Relaxed surfaces of Cu4B4TeSe7 (P2)

Miller indices refer to the conventional cell with roughly a = 9.7 Å, b = 5.4 Å, c = 5.4 Å, beta = 90.2°. A slab's termination, or an adsorbate's site, needn't be the most stable one. Unless it was free, the lattice is the bulk crystal's, which may come from another functional.

A (011) slab (12 B, 12 Cu, 21 Se and 3 Te atoms), relaxed in r2SCAN with the first 16 atoms held:
48
Lattice="7.5571 0 0 -0.0747 9.7885 0 0 0 24.0854" pbc="T T F"
Se 6.828 4.831 10.912
Se 3.016 9.726 10.908
B 4.743 1.228 11.038
Cu 1.14 1.268 11.021
B 0.977 6.023 11.098
Cu 4.757 6.036 11.101
Te 6.517 9.723 11.189
Se 2.697 4.829 11.268
Se 4.602 2.429 12.747
Se 0.849 7.209 12.819
Cu 2.936 8.379 12.85
B 2.896 3.623 12.977
Cu 6.673 3.61 12.976
B 6.699 8.418 13.026
Se 1.186 2.422 13.117
Se 5.001 7.203 13.177
Se 6.82 0.115 6.749
Se 3.077 4.965 6.792
Te 2.581 9.542 7.291
Se 6.364 4.704 7.502
Cu 4.854 0.91 7.665
Cu 1.048 5.664 7.735
B 0.716 0.809 7.813
B 4.528 5.614 7.9
Cu 6.77 8.74 8.825
Cu 3.041 3.972 8.95
Se 0.887 2.467 8.96
Se 4.677 7.272 9.047
B 6.692 3.602 9.213
B 2.926 8.414 9.237
Se 4.927 2.466 9.389
Se 1.171 7.274 9.436
Se 3.099 4.82 14.646
Se 6.843 9.698 14.672
B 1.057 1.148 14.805
B 4.853 5.951 14.858
Se 6.611 4.836 15.02
Te 2.889 9.72 15.025
Cu 5.097 1.525 15.061
Cu 1.193 6.304 15.115
B 6.477 3.151 16.13
Cu 2.984 3.185 16.326
B 2.713 7.886 16.263
Cu 6.789 8.032 16.344
Se 0.743 2.232 16.521
Se 4.557 6.995 16.609
Se 5.031 2.499 17.236
Se 1.219 7.228 17.303

A (101) slab (24 B, 24 Cu, 42 Se and 6 Te atoms), relaxed in r2SCAN:
96
Lattice="10.6253 0 0 0 11.2177 0 0 0 28.3291" pbc="T T F"
Se 4.773 6.059 6.561
Te 1.212 0.57 7.005
Se 6.575 3.505 7.627
Se 1.978 3.855 7.727
Se 9.121 9.106 7.694
Se 3.955 8.926 7.943
B 4.904 7.192 8.069
B 2.339 2.022 8.164
Cu 3.612 5.389 8.458
Cu 0.348 10.214 8.754
B 10.135 8.304 9.037
Cu 0.463 2.108 9.055
B 7.505 2.757 9.053
Cu 4.91 10.529 9.25
Se 8.785 1.334 9.418
Cu 7.533 4.839 9.352
Se 3.819 1.385 9.487
Se 0.844 6.97 9.506
Se 6.445 6.962 9.548
Cu 5.533 3.187 9.819
Cu 2.734 8.678 9.935
Cu 8.311 8.758 9.943
Se 4.053 5.067 10.798
Se 6.684 10.446 10.836
Se 1.382 10.442 10.874
Se 9.296 4.895 11.007
B 2.75 0.875 11.196
B 8.025 0.824 11.276
B 10.591 6.545 11.307
B 5.426 6.592 11.303
Te 1.399 2.661 11.574
Se 4.258 8.242 11.829
Te 6.774 2.636 11.904
Se 9.519 8.271 11.895
B 2.627 4.462 12.273
B 5.344 9.919 12.392
B 0.019 9.979 12.416
B 7.959 4.486 12.529
Se 3.997 0.288 12.752
Se 9.305 0.315 12.801
Se 1.321 6.03 12.778
Se 6.636 6.041 12.913
Cu 10.537 2.232 13.551
Cu 2.673 7.844 13.554
Cu 7.974 7.86 13.643
Cu 5.148 2.151 13.706
Se 3.686 3.959 14.061
Se 1.088 9.528 14.156
Se 6.401 9.565 14.173
Se 8.999 3.917 14.268
Cu 10.46 5.726 14.623
Cu 2.661 0.016 14.686
Cu 7.985 0.032 14.775
Cu 5.224 5.644 14.778
Se 1.323 1.835 15.416
Se 3.992 7.561 15.528
Se 6.634 1.847 15.551
Se 9.31 7.588 15.577
B 2.646 3.39 15.8
B 5.332 9.115 15.913
B 0.031 9.175 15.937
B 7.94 3.414 16.056
Te 1.462 5.24 16.425
Se 4.206 10.823 16.434
Se 9.571 10.852 16.5
Te 6.712 5.215 16.755
B 0.113 1.284 17.026
B 5.278 1.331 17.022
B 8.062 7.001 17.133
B 2.712 7.052 17.053
Se 3.983 2.981 17.322
Se 9.366 2.81 17.531
Se 1.371 8.647 17.493
Se 6.695 8.651 17.455
Cu 2.998 10.336 18.386
Cu 8.046 10.416 18.394
Cu 0.22 4.689 18.51
Se 1.133 0.914 18.782
Se 6.157 0.906 18.823
Se 9.131 6.491 18.842
Se 3.473 6.542 18.911
Cu 2.22 3.037 18.977
Cu 10.223 8.564 19.079
B 2.192 5.119 19.276
Cu 5.775 5.768 19.274
B 4.822 10.79 19.292
Cu 5.661 8.879 19.575
Cu 8.925 2.487 19.871
B 7.651 5.854 20.165
B 10.217 0.685 20.26
Se 9.267 10.167 20.386
Se 7.29 4.021 20.602
Se 3.808 9.987 20.635
Se 1.262 4.371 20.702
Te 6.525 7.306 21.324
Se 10.086 1.817 21.768

A (011) slab (12 B, 12 Cu, 21 Se and 3 Te atoms), relaxed in r2SCAN with the first 16 atoms held:
48
Lattice="7.5571 0 0 -0.0747 9.7885 0 0 0 24.1163" pbc="T T F"
Se 4.602 2.429 10.908
Se 0.849 7.209 10.981
Cu 2.936 8.379 11.011
B 2.896 3.623 11.139
Cu 6.673 3.61 11.138
B 6.699 8.418 11.188
Se 1.186 2.422 11.278
Se 5.001 7.203 11.339
Se 6.838 9.697 12.848
Se 3.093 4.803 12.852
B 1.008 1.199 12.978
Cu 4.962 1.239 12.961
Cu 1.022 6.007 13.04
B 4.799 5.994 13.038
Te 2.782 9.695 13.129
Se 6.52 4.8 13.208
Se 0.75 2.579 6.825
Se 4.475 7.292 6.838
Se 5.011 2.31 7.494
Se 1.254 7.055 7.56
Cu 6.553 7.942 7.663
Cu 2.783 3.252 7.764
B 6.836 3.249 7.892
B 3.057 8.036 7.945
Cu 0.993 1.521 8.968
Cu 4.522 6.42 9.047
Se 2.913 9.764 9.018
Se 6.723 4.867 9.077
B 4.693 1.188 9.208
B 0.931 5.97 9.28
Te 6.511 9.734 9.364
Se 2.689 4.845 9.481
Se 0.863 2.392 14.655
Se 4.653 7.212 14.726
B 6.677 3.533 14.9
B 2.898 8.333 14.953
Se 4.95 2.373 15.075
Cu 2.813 3.826 15.104
Se 1.126 7.238 15.123
Cu 6.488 8.838 15.155
B 5.098 0.674 16.187
B 1.243 5.565 16.233
Cu 1.177 0.811 16.368
Cu 4.761 5.562 16.388
Se 6.993 4.616 16.621
Se 3.227 9.519 16.62
Se 2.714 4.834 17.261
Te 6.674 0.008 17.506

A (210) slab (12 B, 12 Cu, 21 Se and 3 Te atoms), relaxed in r2SCAN with the first 16 atoms held:
48
Lattice="5.3745 0 0 -0.1051 14.4467 0 0 0 23.5269" pbc="T T F"
Cu 3.897 5.81 10.73
Se 2.582 7.774 10.73
Cu 3.975 2.153 10.894
Se 2.397 3.949 10.852
Se 2.767 11.247 10.933
B 3.879 13.021 10.929
B 3.842 9.441 10.951
Se 2.635 0.179 11.073
Se 5.217 13.04 12.534
Se 0.228 1.999 12.644
B 1.285 0.191 12.684
B 1.323 3.783 12.651
Cu 1.267 7.614 12.688
Se 4.936 9.302 12.73
Cu 1.189 11.058 12.72
Te 5.269 5.531 12.797
Se 2.583 11.922 6.803
Se 2.881 0.691 7.228
Se 2.231 7.754 7.169
Se 2.57 3.911 7.519
Cu 3.274 9.818 7.559
Cu 3.631 6.002 7.805
B 3.425 13.333 7.806
B 3.674 2.336 8.055
Cu 1.54 11.368 8.883
Se 0.013 2.381 8.981
Se 0.21 5.876 9.03
B 1.364 7.668 8.974
Cu 1.332 0.362 9.07
B 1.249 4.118 9.127
Te 5.259 9.438 9.11
Se 4.911 13.12 9.146
Se 2.574 3.852 14.37
Se 2.353 0.126 14.456
Se 2.748 7.354 14.546
B 3.842 9.077 14.485
Cu 3.908 12.852 14.541
Cu 4.2 2.068 14.625
B 3.886 5.541 14.614
Se 2.611 10.825 14.618
B 0.891 10.857 15.529
Cu 0.816 7.175 15.829
B 0.784 14.293 15.8
Cu 0.721 3.566 15.86
Se 5.161 9.289 16.078
Se 4.76 5.428 16.417
Se 0.117 12.505 16.357
Te 5.29 1.424 16.874

A (201) slab (12 B, 12 Cu, 21 Se and 3 Te atoms), relaxed in r2SCAN with the first 16 atoms held:
48
Lattice="5.3127 0 0 0 14.6158 0 0 0 23.6026" pbc="T T F"
Se 1.343 0.892 10.729
Cu 2.692 2.858 10.905
Se 1.109 4.666 10.911
Cu 2.692 6.474 10.918
B 2.683 10.048 10.915
Te 1.497 11.974 10.911
B 2.683 13.899 10.908
Se 1.343 8.44 11.093
Se 3.991 10.048 12.549
Cu 5.204 1.222 12.603
B 0.035 4.861 12.693
Se 4.266 6.662 12.711
B 0.035 8.462 12.729
Se 3.759 13.969 12.711
Cu 5.204 12.101 12.819
Se 3.991 3.275 12.873
Se 1.411 11.381 6.88
Te 1.563 7.966 7.003
Se 0.914 0.759 7.218
Se 1.282 4.607 7.542
B 2.279 9.905 7.747
Cu 2.119 13.431 7.745
Cu 2.338 2.511 7.803
B 2.404 6.183 8.006
Cu 0.051 11.94 8.839
B 0.081 0.894 9.032
Se 4.07 6.18 9.011
Se 4.246 2.695 9.112
Cu 0.028 8.22 9.074
Se 3.75 10.012 9.122
B 5.306 4.442 9.178
Se 3.975 13.904 9.24
Se 1.335 4.881 14.366
Se 1.085 8.588 14.492
B 2.642 14.084 14.461
Te 1.462 1.353 14.578
B 2.732 3.28 14.577
Cu 2.743 10.31 14.579
Se 1.436 12.319 14.618
Cu 2.872 6.726 14.687
B 5.029 12.282 15.515
B 4.896 8.826 15.808
Cu 4.823 5.31 15.895
Cu 4.778 1.464 16.032
Se 3.916 13.857 16.076
Se 3.551 3.403 16.411
Se 4.283 10.63 16.41
Se 4.031 7.368 16.714
